Relaxed structures: GaSb/Hg0.4375Zn0.1875Mg0.375Se on GaSb(110)

Each layer is strained to the substrate's lattice, and an alloy is one quasirandom cell.

Bulk Hg0.4375Zn0.1875Mg0.375Se, strained in its (110) plane (7 Hg, 6 Mg, 16 Se and 3 Zn atoms), relaxed in r2SCAN+rVV10:
32
Lattice="8.6394 0 0 0 12.218 0 0 0 8.2572" pbc="T T T"
Se 2.159 4.519 1.03
Mg 0.057 6.077 1.032
Mg 4.262 6.08 1.032
Se 6.42 10.759 0.951
Hg 0.081 12.156 1.036
Mg 4.268 12.203 1.044
Se 6.478 4.772 1.059
Se 2.249 10.582 1.077
Se 4.175 1.617 3.034
Se 0.13 7.714 3.029
Se 0.126 1.663 3.09
Hg 6.46 3.019 3.094
Zn 2.162 3.082 3.072
Se 4.157 7.633 3.094
Zn 2.165 9.126 3.07
Hg 6.439 9.099 3.07
Se 2.168 10.526 5.095
Hg 4.254 0.004 5.163
Se 2.238 4.438 5.167
Se 6.44 4.704 5.161
Hg 0.111 6.078 5.155
Mg 4.262 6.086 5.161
Se 6.473 10.703 5.214
Hg 0.069 12.182 5.157
Se 0.122 1.664 7.231
Se 4.309 7.621 7.225
Mg 2.183 9.082 7.229
Mg 6.456 9.089 7.231
Se 4.174 1.613 7.301
Hg 6.457 3.044 7.259
Zn 2.16 3.072 7.252
Se 0.01 7.702 7.3

A superlattice of the two layers (32 Ga, 14 Hg, 12 Mg, 32 Sb, 32 Se and 6 Zn atoms), relaxed in r2SCAN:
128
Lattice="8.6394 0 0 0 12.218 0 0 0 33.7933" pbc="T T T"
Sb 2.155 4.644 1.002
Sb 2.162 10.806 1.031
Sb 6.481 10.853 0.997
Ga 0.024 0.122 1.108
Ga 4.299 0.117 1.121
Ga 0.06 6.243 1.136
Ga 4.26 6.228 1.125
Sb 6.484 4.819 1.251
Sb 0.008 1.721 3.221
Sb 4.312 1.724 3.228
Ga 2.158 3.261 3.25
Sb 0.009 7.861 3.233
Sb 4.31 7.861 3.214
Ga 6.48 9.404 3.196
Ga 6.481 3.228 3.34
Ga 2.16 9.406 3.25
Ga 4.324 0.193 5.387
Ga 8.637 0.189 5.377
Sb 2.161 4.787 5.405
Ga 0 6.313 5.385
Ga 4.321 6.313 5.37
Sb 2.162 10.891 5.429
Sb 6.479 10.875 5.4
Sb 6.48 4.786 5.457
Sb 0 1.727 7.529
Sb 4.322 1.723 7.548
Sb 4.321 7.83 7.539
Ga 2.162 3.252 7.567
Ga 6.48 3.25 7.601
Sb 0.002 7.833 7.551
Ga 2.163 9.357 7.581
Ga 6.479 9.358 7.568
Ga 0.004 0.192 9.675
Ga 4.318 0.193 9.703
Sb 2.16 4.773 9.736
Sb 6.481 4.782 9.746
Ga 0.004 6.305 9.708
Ga 4.318 6.304 9.698
Sb 2.161 10.883 9.741
Sb 6.482 10.887 9.726
Sb 0.003 1.717 11.826
Sb 4.32 7.838 11.847
Sb 4.32 1.719 11.86
Ga 2.162 3.247 11.909
Ga 6.481 3.24 11.894
Sb 0.004 7.829 11.866
Ga 2.16 9.362 11.914
Ga 6.483 9.358 11.893
Ga 0.001 0.166 13.955
Ga 4.321 0.218 14.025
Sb 6.475 4.794 14.03
Ga 0 6.329 14.04
Ga 4.323 6.335 14.01
Sb 2.168 4.797 14.068
Sb 2.172 10.883 14.089
Sb 6.468 10.88 14.061
Sb 8.634 1.763 16.048
Ga 6.412 3.198 16.137
Ga 2.22 3.174 16.176
Sb 4.323 7.722 16.232
Sb 8.635 7.745 16.244
Ga 2.169 9.226 16.173
Ga 6.469 9.251 16.161
Sb 4.323 1.606 16.258
Hg 0.093 12.198 18.06
Se 6.471 4.539 18.228
Se 6.469 10.602 18.249
Se 2.16 4.385 18.391
Mg 0.041 5.898 18.351
Mg 4.271 5.916 18.374
Se 2.192 10.454 18.36
Mg 4.285 11.981 18.387
Hg 6.485 2.786 20.329
Se 0.127 7.5 20.34
Zn 2.156 8.922 20.318
Hg 6.45 8.889 20.321
Se 4.178 1.412 20.351
Se 0.141 1.453 20.379
Zn 2.159 2.862 20.413
Se 4.161 7.446 20.421
Se 2.161 10.321 22.35
Se 6.426 4.513 22.377
Hg 0.064 11.983 22.444
Se 2.25 4.261 22.469
Hg 0.103 5.876 22.482
Mg 4.265 5.912 22.485
Se 6.472 10.493 22.474
Hg 4.253 12.009 22.492
Se 0.117 1.469 24.518
Zn 2.159 2.872 24.532
Hg 6.459 2.866 24.492
Se 4.307 7.446 24.533
Mg 2.171 8.897 24.494
Mg 6.461 8.911 24.505
Se 4.176 1.42 24.602
Se 0.004 7.513 24.605
Se 6.418 10.577 26.468
Se 2.155 4.326 26.556
Se 6.469 4.575 26.567
Mg 0.051 5.868 26.574
Mg 4.254 5.884 26.577
Se 2.251 10.401 26.583
Hg 0.077 11.979 26.601
Mg 4.275 12.018 26.603
Se 4.172 1.413 28.595
Hg 6.453 2.826 28.607
Zn 2.162 2.88 28.584
Se 4.154 7.43 28.642
Se 0.132 7.506 28.566
Zn 2.164 8.929 28.555
Hg 6.44 8.889 28.555
Se 0.122 1.465 28.667
Se 2.16 10.338 30.568
Se 2.243 4.245 30.66
Se 6.421 4.495 30.686
Hg 0.083 5.83 30.669
Mg 4.267 5.881 30.7
Se 6.473 10.513 30.689
Hg 0.068 12.005 30.769
Hg 4.249 12.025 30.754
Mg 2.168 8.962 32.714
Mg 6.464 8.965 32.718
Se 0.104 1.505 32.834
Se 4.213 1.492 32.84
Zn 2.162 2.93 32.78
Se 0.002 7.543 32.816
Se 4.312 7.491 32.758
Hg 6.478 3.07 33.003
